Relaxed structures from a DFT study of these cases:
- an In vacancy near the interface of amorphous HfO2 on amorphous In3GaZn2O8
- an In vacancy with added H near the interface of amorphous HfO2 on amorphous In3GaZn2O8

They can include metastable forms and reference structures, such as a clean host or a free molecule. Learned potentials proposed many of the starting structures, and made any amorphous part.

A periodic cell (Ga10Hf40In29O160Zn20, charge -1, net moment 2 μB), relaxed in r2SCAN:
259
Lattice="11 0 0 0 11 0 0 0 26.6804" pbc="T T T"
In 1.717 9.246 0.248
O 4.341 5.737 0.32
O 5.055 0.017 0.503
Ga 0.83 4.079 0.746
O 3.465 8.257 0.713
O 10.502 5.396 0.925
In 9.618 1.832 0.962
Zn 5.073 1.878 1.083
O 0.389 7.793 1.129
O 6.999 5.289 1.423
Zn 6.891 7.373 1.406
O 7.4 9.664 1.472
O 8.836 7.338 1.573
In 9.584 9.396 1.794
In 1.887 0.964 1.939
O 0.57 2.605 1.914
In 4.864 9.503 1.937
O 0.674 10.236 1.866
O 1.927 5.045 1.988
In 3.645 6.499 2.099
Zn 7.212 0.42 2.289
O 3.563 2.173 2.405
In 8.87 5.261 2.351
Ga 0.715 6.45 2.402
O 9.216 0.413 2.502
O 6.421 2.267 2.531
Zn 5.926 4.109 2.46
O 5.378 7.604 2.744
O 9.124 3.195 2.782
O 3.118 10.418 2.884
Zn 3.012 3.797 3.314
O 2.103 7.35 3.266
O 4.589 5.011 3.447
O 5.774 10.702 3.533
In 1.498 9.263 3.632
O 10.488 5.932 3.672
Zn 4.23 0.853 3.809
O 10.227 9.095 3.872
Zn 7.736 2.417 4.018
In 10.972 3.376 4
O 7.853 5.609 4.235
O 0.657 1.295 4.287
In 9.935 0.12 4.558
In 5.758 6.569 4.644
In 9.236 7.374 4.695
O 1.834 3.955 4.805
O 7.276 8.085 4.875
O 7.996 0.676 4.999
In 6.624 9.935 5.322
O 3.485 1.372 5.453
O 9.739 3.667 5.638
O 3.814 6.878 5.612
O 7.011 3.065 5.731
O 1.803 9.322 5.659
Ga 8.014 4.647 5.863
In 1.537 1.211 6.248
O 4.699 9.677 6.25
In 2.616 5.251 6.256
O 6.255 5.485 6.354
Ga 3.29 8.454 6.395
O 10.675 0.078 6.56
O 9.909 7.996 6.553
Ga 4.206 0.373 6.845
Zn 5.439 3.553 6.942
Zn 0.378 9.188 7
In 7.57 1.404 7.051
O 7.359 10.335 7.236
O 5.488 1.521 7.438
O 8.791 5.384 7.404
O 0.953 5.604 7.425
O 3.747 4.172 7.575
In 10.489 4.032 7.652
O 2.676 0.196 7.806
O 0.871 2.397 7.907
Ga 9.132 7.117 7.934
O 9.06 2.321 8.117
Zn 6.331 6.113 8.135
O 2.637 8.07 8.068
In 10.372 0.632 8.595
O 7.529 7.604 8.714
O 6.33 4.044 8.773
O 0.479 9.788 8.891
Zn 1.496 6.67 9.013
In 6.979 9.675 9.143
Zn 2.087 2.899 9.297
O 10.417 7.046 9.28
Zn 5.27 1.245 9.433
In 2.634 9.715 9.418
O 7.174 1.16 9.679
In 4.386 4.593 9.674
O 5.249 6.461 9.69
O 9.03 10.072 9.719
O 4.798 10.294 9.683
In 7.981 3.381 9.777
O 10.001 4.265 9.792
O 3.933 2.5 9.897
O 2.294 5.137 9.917
Ga 10.458 8.812 10.226
O 10.425 1.234 10.549
O 1.476 7.957 10.569
Ga 9.73 5.938 10.785
O 2.426 0.206 10.939
In 6.789 7.058 11.003
In 8.472 0.59 11.22
O 7.944 5.297 11.162
O 6.589 9.131 11.184
O 1.635 2.884 11.252
O 9.12 7.693 11.296
In 10.578 3.07 11.662
Ga 5.049 10.078 11.655
Zn 0.742 0.388 11.827
O 8.463 2.712 11.769
In 3.583 1.951 11.938
O 4.061 4.169 12.015
In 2.046 4.882 12.008
O 10.931 9.608 11.973
O 10.865 5.259 12.133
O 3.276 9.556 12.146
O 5.433 0.878 12.236
O 5.489 6.799 12.658
In 1.538 8.297 12.695
Zn 8.053 4.287 12.913
O 8.163 10.727 13.037
In 9.216 8.803 13.077
O 10.831 1.492 13.154
Ga 4.995 5.164 13.232
O 2.287 6.445 13.43
O 2.673 1.11 13.616
O 6.377 4.065 13.749
O 5.308 9.839 13.727
O 10.786 7.554 13.83
O 1.223 3.917 13.892
Zn 5.941 8.022 14.065
Hf 6.402 0.423 14.214
O 7.821 7.87 14.2
Zn 3.357 10.341 14.195
O 9.268 4.666 14.372
Hf 0.112 5.662 14.362
Zn 9.794 0.72 14.669
Hf 1.209 2.069 14.678
O 2.248 8.732 14.756
O 4.339 5.289 14.99
O 5.234 1.932 15.089
O 8.104 0.44 15.401
Hf 3.141 6.958 15.394
O 0.498 10.956 15.365
Zn 8.376 6.744 15.57
O 10.427 2.443 15.654
Hf 5.845 3.906 15.732
O 4.907 7.961 15.719
O 1.549 5.831 15.954
O 2.466 2.409 16.233
O 10.072 5.987 16.246
O 3.145 10.74 16.233
O 5.896 10.788 16.209
O 7.002 5.46 16.34
O 7.522 2.822 16.358
Hf 9.282 3.91 16.382
Hf 1.409 9.751 16.61
Hf 4.356 1.222 16.823
O 7.647 7.938 17.079
Hf 5.825 8.952 17.209
Hf 7.798 0.933 17.314
O 4.698 3.417 17.325
O 2.537 7.814 17.354
O 10.823 8.307 17.377
O 0.13 4.107 17.611
Hf 0.659 6.443 17.696
O 9.492 10.69 17.651
Hf 2.013 3.334 17.915
O 8.641 4.66 18.197
O 5.954 1.293 18.319
O 9.241 2.068 18.278
Hf 7.096 6.033 18.319
Hf 9.057 8.82 18.327
O 5.319 7.404 18.449
O 4.492 9.915 18.537
O 7.245 10.041 18.542
O 1.319 10.68 18.455
O 3.373 1.908 18.669
O 2.196 5.175 18.766
O 0.902 2.137 19.13
Hf 10.5 0.56 19.218
O 5.993 4.831 19.328
Hf 3.588 8.148 19.327
Hf 5.243 3.017 19.416
Hf 10.041 3.671 19.425
O 10.679 5.868 19.521
O 8.359 7.189 19.49
O 1.461 7.712 19.751
O 10.017 9.492 20.001
Hf 5.927 10.726 20.042
Hf 2.516 0.665 20.058
O 6.821 2.446 20.506
O 4.521 1.049 20.724
O 9.834 1.929 20.715
O 8.712 4.501 20.733
Hf 1.521 5.775 20.656
O 3.617 6.615 20.673
O 2.733 9.692 20.724
O 5.131 9.078 20.942
O 0.659 0.178 20.998
O 0.481 3.99 21.048
O 4.286 3.706 21.126
Hf 9.293 6.348 21.135
Hf 0.71 9.075 21.19
O 7.361 10.705 21.398
O 2.306 1.926 21.696
O 0.092 6.979 21.904
Hf 7.482 3.487 21.991
Hf 0.329 2.14 22.065
O 8.03 7.621 22.091
Hf 4.396 5.5 22.2
O 6.409 5.213 22.377
O 2.259 5.633 22.548
Hf 4.146 2.156 22.629
Hf 3.916 9.137 22.569
Hf 8.206 9.536 22.659
O 1.964 8.562 22.822
O 10.22 9.41 22.798
O 4.185 0.038 23.108
O 8.85 5.371 23.089
O 6.182 2.366 23.256
O 8.885 2.614 23.281
O 4.806 7.369 23.282
O 4.036 4.06 23.616
O 0.608 0.669 23.722
O 0.428 3.247 23.81
Hf 7.253 6.597 23.796
Hf 1.341 6.871 23.822
O 7.267 8.658 24.264
O 8.61 10.924 24.259
O 3.208 1.849 24.549
Hf 9.722 4.204 24.536
Hf 7.519 1.713 24.676
Hf 10.502 10.255 24.688
O 6.129 0.193 24.915
O 10.925 5.908 24.913
O 3.741 9.204 24.857
O 5.756 5.79 24.996
O 2.795 6.306 25.055
Hf 4.12 0.127 25.244
O 0.573 8.505 25.238
Hf 1.166 1.902 25.259
O 8.047 3.513 25.498
O 8.391 6.281 25.495
Hf 3.86 4.308 25.586
Hf 4.48 7.381 25.577
Hf 7.274 9.898 26.071
O 10.831 0.582 26.194
O 10.596 3.133 26.203
O 9.281 9.156 26.221
O 5.295 3.14 26.343
O 2.169 3.507 26.286
Zn 6.756 4.688 26.298
Hf 10.018 7.115 26.357
O 2.375 0.311 26.491
O 7.923 0.967 26.643
O 6.031 8.294 26.557

A periodic cell (Ga10Hf40In29O160Zn20, charge +3, net moment 2 μB), relaxed in r2SCAN:
259
Lattice="11 0 0 0 11 0 0 0 26.6804" pbc="T T T"
O 4.34 5.723 0.331
In 1.713 9.222 0.251
O 5.057 10.998 0.502
Ga 0.817 4.068 0.744
O 3.466 8.244 0.731
O 10.495 5.383 0.929
In 9.613 1.811 0.958
Zn 5.06 1.867 1.06
O 0.395 7.772 1.138
O 6.98 5.276 1.432
Zn 6.881 7.355 1.407
O 7.384 9.639 1.478
O 8.83 7.326 1.568
In 9.571 9.386 1.792
In 1.889 0.941 1.895
O 0.569 2.587 1.916
In 4.862 9.493 1.946
O 0.66 10.222 1.871
O 1.928 5.048 1.975
In 3.642 6.499 2.112
Zn 7.179 0.409 2.232
In 8.862 5.255 2.337
O 3.558 2.144 2.39
Ga 0.709 6.437 2.417
O 9.186 0.401 2.514
O 6.392 2.253 2.515
Zn 5.897 4.102 2.467
O 9.111 3.187 2.776
O 5.383 7.598 2.778
O 3.11 10.409 2.889
Zn 2.989 3.78 3.233
O 2.09 7.323 3.329
O 4.57 5.003 3.494
In 1.492 9.254 3.626
O 5.765 10.691 3.559
O 10.481 5.907 3.684
Zn 4.213 0.847 3.804
O 10.222 9.067 3.885
Zn 7.73 2.349 3.952
In 10.943 3.352 3.97
O 7.862 5.639 4.235
O 0.599 1.27 4.304
In 9.907 0.074 4.558
O 1.819 3.893 4.742
In 5.765 6.566 4.659
In 9.245 7.365 4.715
O 7.985 0.652 5.027
O 7.278 8.058 5.048
In 6.604 9.932 5.337
O 3.483 1.387 5.473
O 6.991 3.053 5.648
O 9.729 3.638 5.647
O 3.81 6.922 5.669
O 1.836 9.479 5.668
Ga 8.057 4.603 5.79
In 2.542 5.268 6.09
In 1.507 1.14 6.195
O 6.26 5.407 6.345
Ga 3.283 8.521 6.372
O 4.691 9.742 6.373
O 10.03 7.931 6.584
O 10.642 10.996 6.599
Zn 5.337 3.587 6.655
Ga 4.243 0.475 6.879
In 7.563 1.444 7.001
Zn 0.443 9.175 7.061
O 0.897 5.486 7.321
O 7.293 10.386 7.29
O 3.727 4.218 7.433
O 8.75 5.357 7.441
O 5.502 1.668 7.467
In 10.495 3.937 7.654
O 2.718 0.386 7.926
O 0.802 2.247 7.922
Ga 9.305 7.053 7.968
O 2.488 8.192 8.047
O 8.992 2.375 8.136
Zn 6.762 5.961 8.086
In 10.282 0.642 8.569
O 4.916 7.324 8.655
Zn 1.527 6.583 8.762
O 7.678 7.513 8.787
O 0.5 9.771 9.028
In 6.946 9.51 9.098
O 6.208 4.46 9.171
Zn 2.124 2 9.311
Zn 5.362 1.234 9.449
O 10.585 7.109 9.396
In 2.702 9.824 9.398
In 4.143 4.431 9.494
O 4.863 10.322 9.638
O 8.922 10.123 9.719
O 7.195 1.421 9.797
O 9.973 4.301 9.804
O 3.952 2.409 9.895
In 7.928 3.462 9.861
O 4.736 7.264 9.864
O 2.609 5.706 10.093
Ga 10.276 8.914 10.213
O 10.4 1.19 10.548
O 2.376 0.428 10.836
Ga 9.806 5.95 10.809
O 1.663 2.951 11.112
O 6.534 9.075 11.144
In 8.424 0.648 11.266
O 8.039 5.36 11.304
O 9.208 7.76 11.388
O 3.146 9.257 11.526
In 10.631 3.054 11.624
Ga 4.981 10.015 11.619
In 7.141 7.18 11.656
Zn 0.727 0.349 11.819
O 8.531 2.742 11.834
O 0.101 9.485 11.889
In 3.629 1.985 11.988
O 4.053 4.112 12.048
In 2.084 4.901 11.968
O 10.951 5.323 12.135
O 5.431 0.83 12.221
O 5.338 6.816 12.637
In 1.611 8.376 12.856
Zn 8.092 4.229 12.997
O 10.845 1.457 13.137
O 8.194 10.652 13.057
Ga 4.964 5.147 13.244
In 9.345 8.868 13.217
O 2.249 6.469 13.434
O 2.679 1.016 13.586
O 5.15 9.797 13.607
O 6.398 4.155 13.8
O 1.243 3.889 13.856
O 7.75 7.658 13.895
O 10.819 7.62 13.953
Zn 5.838 8.023 14.115
Hf 6.333 0.425 14.206
O 9.372 4.598 14.376
Hf 0.155 5.663 14.358
Zn 3.417 10.405 14.423
Hf 1.222 2.046 14.641
Zn 9.78 0.693 14.702
O 2.354 8.77 14.764
O 4.303 5.295 14.996
O 5.272 1.972 15.078
O 0.445 10.831 15.302
O 8.022 0.591 15.381
Hf 3.141 6.954 15.447
Zn 8.302 6.759 15.542
O 10.48 2.364 15.665
Hf 5.835 3.971 15.782
O 4.898 7.957 15.762
O 1.522 5.825 15.948
O 5.759 10.728 16.066
O 2.469 2.422 16.193
Hf 9.388 3.868 16.348
O 10.014 5.99 16.257
O 3.068 10.791 16.323
O 7.549 2.954 16.424
O 6.901 5.579 16.368
Hf 1.349 9.738 16.677
Hf 4.318 1.275 16.816
O 7.639 8.054 16.969
Hf 5.791 9.035 17.226
Hf 7.809 1.025 17.339
O 4.627 3.458 17.321
O 2.493 7.828 17.33
O 10.796 8.324 17.378
O 0.136 4.121 17.592
O 9.472 10.756 17.641
Hf 0.652 6.458 17.716
Hf 2.041 3.353 17.895
O 5.936 1.316 18.235
O 8.677 4.746 18.163
O 9.234 2.158 18.271
Hf 6.96 6.188 18.317
Hf 9.036 8.867 18.311
O 5.315 7.435 18.459
O 4.474 9.938 18.54
O 7.215 10.095 18.511
O 1.276 10.696 18.463
O 3.361 1.904 18.653
O 2.179 5.193 18.75
O 0.9 2.167 19.112
Hf 10.492 0.58 19.241
O 6.104 4.768 19.25
Hf 5.235 2.996 19.432
O 8.345 7.213 19.43
Hf 3.565 8.184 19.402
Hf 10.135 3.675 19.478
O 10.65 5.856 19.49
O 1.454 7.716 19.734
O 10.001 9.525 19.976
Hf 2.504 0.682 20.076
Hf 5.91 10.728 20.07
O 6.821 2.395 20.474
O 4.511 1.061 20.705
O 9.846 1.949 20.717
O 8.701 4.479 20.675
Hf 1.526 5.79 20.674
O 3.62 6.604 20.664
O 2.703 9.705 20.723
O 5.083 9.07 20.919
O 0.644 0.186 21.001
O 4.307 3.721 21.109
O 0.498 3.999 21.056
Hf 9.264 6.335 21.134
Hf 0.679 9.082 21.206
O 7.342 10.673 21.402
O 2.3 1.937 21.698
O 0.074 6.969 21.866
Hf 7.493 3.457 21.972
Hf 0.324 2.124 22.113
O 8.01 7.608 22.066
Hf 4.4 5.503 22.235
O 6.415 5.188 22.358
O 2.258 5.642 22.547
Hf 4.145 2.158 22.648
Hf 3.896 9.131 22.604
Hf 8.2 9.517 22.672
O 1.949 8.553 22.811
O 10.216 9.396 22.791
O 8.858 5.351 23.046
O 4.178 0.037 23.1
O 6.185 2.35 23.229
O 8.889 2.604 23.269
O 4.806 7.365 23.272
O 4.028 4.051 23.615
O 0.599 0.664 23.721
O 0.432 3.248 23.822
Hf 7.256 6.569 23.795
Hf 1.339 6.863 23.846
O 7.278 8.624 24.268
O 8.608 10.908 24.258
Hf 9.706 4.206 24.548
O 3.207 1.841 24.552
Hf 7.513 1.696 24.673
Hf 10.497 10.244 24.7
O 3.741 9.189 24.85
O 6.126 0.173 24.906
O 10.927 5.894 24.916
O 5.752 5.779 24.988
O 2.794 6.295 25.058
Hf 4.12 0.116 25.247
O 0.571 8.489 25.239
Hf 1.162 1.896 25.267
O 8.032 3.494 25.488
O 8.411 6.224 25.473
Hf 3.85 4.295 25.596
Hf 4.483 7.365 25.59
Hf 7.268 9.879 26.071
O 10.831 0.568 26.198
O 10.585 3.12 26.203
O 9.278 9.141 26.224
O 5.292 3.126 26.327
O 2.167 3.484 26.302
Zn 6.746 4.666 26.304
Hf 10.016 7.1 26.364
O 2.371 0.286 26.484
O 7.913 0.946 26.647
O 6.031 8.274 26.558

A periodic cell (Ga10Hf40In29O160Zn20, charge +1, net moment 2 μB), relaxed in r2SCAN:
259
Lattice="11 0 0 0 11 0 0 0 26.6804" pbc="T T T"
In 1.718 9.228 0.242
O 4.349 5.73 0.333
O 5.055 0.014 0.505
Ga 0.828 4.072 0.741
O 3.468 8.251 0.731
O 10.505 5.39 0.932
In 9.624 1.816 0.96
Zn 5.074 1.88 1.065
O 0.4 7.782 1.138
O 6.99 5.283 1.437
Zn 6.889 7.362 1.404
O 7.392 9.648 1.476
O 8.837 7.334 1.57
In 9.578 9.393 1.792
In 1.903 0.947 1.89
O 0.581 2.592 1.918
In 4.872 9.501 1.94
O 0.669 10.23 1.866
O 1.938 5.056 1.965
In 3.649 6.508 2.109
Zn 7.193 0.42 2.239
In 8.872 5.264 2.343
O 3.568 2.154 2.389
Ga 0.716 6.44 2.411
O 9.197 0.408 2.519
O 6.408 2.269 2.52
Zn 5.911 4.116 2.483
O 9.122 3.193 2.777
O 5.389 7.607 2.775
O 3.12 10.416 2.884
Zn 3.001 3.788 3.238
O 2.097 7.329 3.319
O 4.576 5.019 3.493
O 5.777 10.702 3.548
In 1.498 9.26 3.619
O 10.489 5.923 3.682
Zn 4.22 0.85 3.812
O 10.225 9.075 3.877
Zn 7.74 2.366 3.97
In 10.956 3.349 3.981
O 7.867 5.647 4.231
O 0.609 1.275 4.311
In 9.914 0.077 4.574
O 1.823 3.936 4.729
In 5.761 6.59 4.667
In 9.253 7.373 4.719
O 7.991 0.667 5.031
O 7.287 8.077 5.021
In 6.613 9.948 5.338
O 3.495 1.403 5.468
O 9.734 3.654 5.641
O 1.833 9.487 5.65
O 6.995 3.067 5.662
O 3.805 6.955 5.669
Ga 8.059 4.618 5.795
In 2.543 5.295 6.1
In 1.519 1.11 6.208
O 6.266 5.43 6.338
O 4.701 9.752 6.337
Ga 3.279 8.553 6.396
O 10.044 7.942 6.576
O 10.636 10.991 6.6
Zn 5.348 3.604 6.706
Ga 4.245 0.477 6.886
In 7.553 1.45 7.026
Zn 0.472 9.175 7.089
O 0.893 5.508 7.323
O 7.29 10.391 7.291
O 3.738 4.278 7.44
O 8.758 5.376 7.428
O 5.496 1.677 7.47
In 10.501 3.948 7.662
O 2.705 0.318 7.866
O 0.799 2.253 7.903
Ga 9.312 7.071 7.963
O 2.444 8.242 8.047
O 8.995 2.39 8.128
Zn 6.757 5.987 8.087
In 10.288 0.656 8.575
O 4.925 7.386 8.656
Zn 1.524 6.616 8.766
O 7.681 7.538 8.756
O 0.457 9.786 9.028
O 6.2 4.467 9.134
In 6.913 9.517 9.106
Zn 2.066 1.993 9.349
O 10.576 7.129 9.395
Zn 5.337 1.241 9.482
In 4.127 4.458 9.52
In 2.667 9.862 9.49
O 4.861 10.33 9.614
O 8.886 10.14 9.723
O 7.176 1.466 9.787
O 9.962 4.327 9.794
O 3.936 2.446 9.851
In 7.924 3.493 9.86
O 4.729 7.231 9.856
O 2.606 5.758 10.095
Ga 10.251 8.939 10.223
O 10.363 1.221 10.547
O 2.283 0.538 10.704
Ga 9.802 5.97 10.811
O 1.626 3.069 11.123
O 6.481 9.043 11.134
In 8.404 0.679 11.254
O 8.027 5.376 11.286
O 9.197 7.779 11.388
O 3.194 9.082 11.508
In 10.626 3.07 11.646
Ga 4.911 9.951 11.621
In 7.142 7.191 11.679
Zn 0.741 0.369 11.801
O 8.527 2.77 11.834
In 3.535 1.941 11.917
O 0.104 9.498 11.886
O 4.031 4.104 12.02
In 2.071 4.943 11.973
O 5.351 0.776 12.202
O 10.926 5.361 12.151
O 5.357 6.773 12.661
In 1.665 8.384 12.83
Zn 8.089 4.255 12.995
O 8.127 10.636 12.998
O 10.824 1.445 13.143
Ga 4.952 5.101 13.232
In 9.365 8.902 13.215
O 2.25 6.463 13.467
O 2.617 1.011 13.571
O 5.127 9.772 13.644
O 6.376 4.07 13.742
O 1.197 3.904 13.875
O 7.758 7.69 13.886
O 10.844 7.654 13.948
Zn 5.833 8.001 14.116
Hf 6.323 0.367 14.195
O 9.305 4.702 14.39
Hf 0.15 5.686 14.376
Zn 3.382 10.428 14.421
Zn 9.781 0.731 14.728
Hf 1.188 2.068 14.662
O 2.355 8.764 14.784
O 4.325 5.265 14.998
O 5.242 1.91 15.055
O 0.457 10.877 15.35
O 8.043 0.437 15.364
Hf 3.152 6.93 15.448
Zn 8.334 6.733 15.488
O 10.429 2.424 15.653
Hf 5.861 3.898 15.731
O 4.92 7.915 15.768
O 1.552 5.798 15.968
O 5.791 10.71 16.112
O 2.463 2.42 16.201
O 10.069 6.022 16.24
O 7.543 2.83 16.336
O 7.002 5.468 16.312
O 3.077 10.783 16.338
Hf 9.302 3.933 16.391
Hf 1.355 9.732 16.677
Hf 4.35 1.241 16.832
O 7.676 7.968 16.978
Hf 5.834 8.953 17.241
Hf 7.814 0.96 17.307
O 4.708 3.394 17.303
O 2.519 7.806 17.346
O 10.824 8.311 17.391
O 0.114 4.108 17.6
O 9.491 10.699 17.634
Hf 0.651 6.436 17.713
Hf 1.995 3.326 17.902
O 8.639 4.664 18.183
O 5.96 1.278 18.275
O 9.226 2.073 18.278
Hf 7.094 6.028 18.306
Hf 9.048 8.822 18.316
O 5.34 7.396 18.457
O 4.5 9.907 18.541
O 7.238 10.04 18.516
O 1.285 10.673 18.477
O 3.364 1.907 18.66
O 2.186 5.157 18.761
O 0.885 2.135 19.119
Hf 10.478 0.561 19.238
O 6 4.812 19.297
Hf 5.243 3.007 19.421
Hf 10.037 3.676 19.436
Hf 3.603 8.145 19.37
O 10.673 5.865 19.516
O 8.349 7.197 19.459
O 1.473 7.705 19.748
O 10.009 9.492 19.989
Hf 5.916 10.717 20.048
Hf 2.504 0.67 20.068
O 6.822 2.422 20.487
O 4.516 1.042 20.71
O 9.819 1.94 20.718
O 8.692 4.508 20.717
Hf 1.522 5.768 20.664
O 3.623 6.591 20.672
O 2.721 9.697 20.726
O 5.106 9.06 20.93
O 0.644 0.181 21.003
O 0.471 3.989 21.046
O 4.302 3.698 21.127
Hf 9.284 6.351 21.134
Hf 0.702 9.072 21.193
O 7.354 10.68 21.388
O 2.3 1.929 21.695
O 0.09 6.974 21.893
Hf 7.484 3.466 21.982
Hf 0.318 2.139 22.076
O 8.017 7.616 22.081
Hf 4.402 5.491 22.218
O 6.415 5.194 22.381
Hf 4.144 2.15 22.636
O 2.259 5.627 22.55
Hf 3.906 9.129 22.585
Hf 8.203 9.527 22.665
O 1.958 8.556 22.82
O 10.216 9.401 22.795
O 4.19 0.031 23.105
O 8.864 5.372 23.077
O 6.183 2.351 23.246
O 8.883 2.612 23.28
O 4.801 7.362 23.281
O 4.033 4.049 23.621
O 0.601 0.666 23.718
O 0.426 3.247 23.813
Hf 7.261 6.58 23.798
Hf 1.342 6.861 23.829
O 7.274 8.639 24.27
O 8.608 10.917 24.262
O 3.203 1.835 24.546
Hf 9.713 4.207 24.543
Hf 7.514 1.707 24.68
Hf 10.502 10.25 24.688
O 6.13 0.181 24.916
O 10.932 5.898 24.921
O 3.739 9.194 24.858
O 5.759 5.786 24.997
O 2.797 6.298 25.062
Hf 4.123 0.119 25.243
O 0.571 8.494 25.238
Hf 1.163 1.9 25.253
O 8.044 3.503 25.502
O 8.405 6.253 25.493
Hf 3.857 4.305 25.593
Hf 4.484 7.371 25.581
Hf 7.276 9.884 26.068
O 10.833 0.577 26.195
O 10.596 3.128 26.206
O 9.284 9.15 26.226
O 5.3 3.133 26.326
O 2.175 3.488 26.295
Zn 6.754 4.678 26.308
Hf 10.023 7.108 26.361
O 2.374 0.291 26.483
O 6.029 8.287 26.563
O 7.918 0.954 26.656
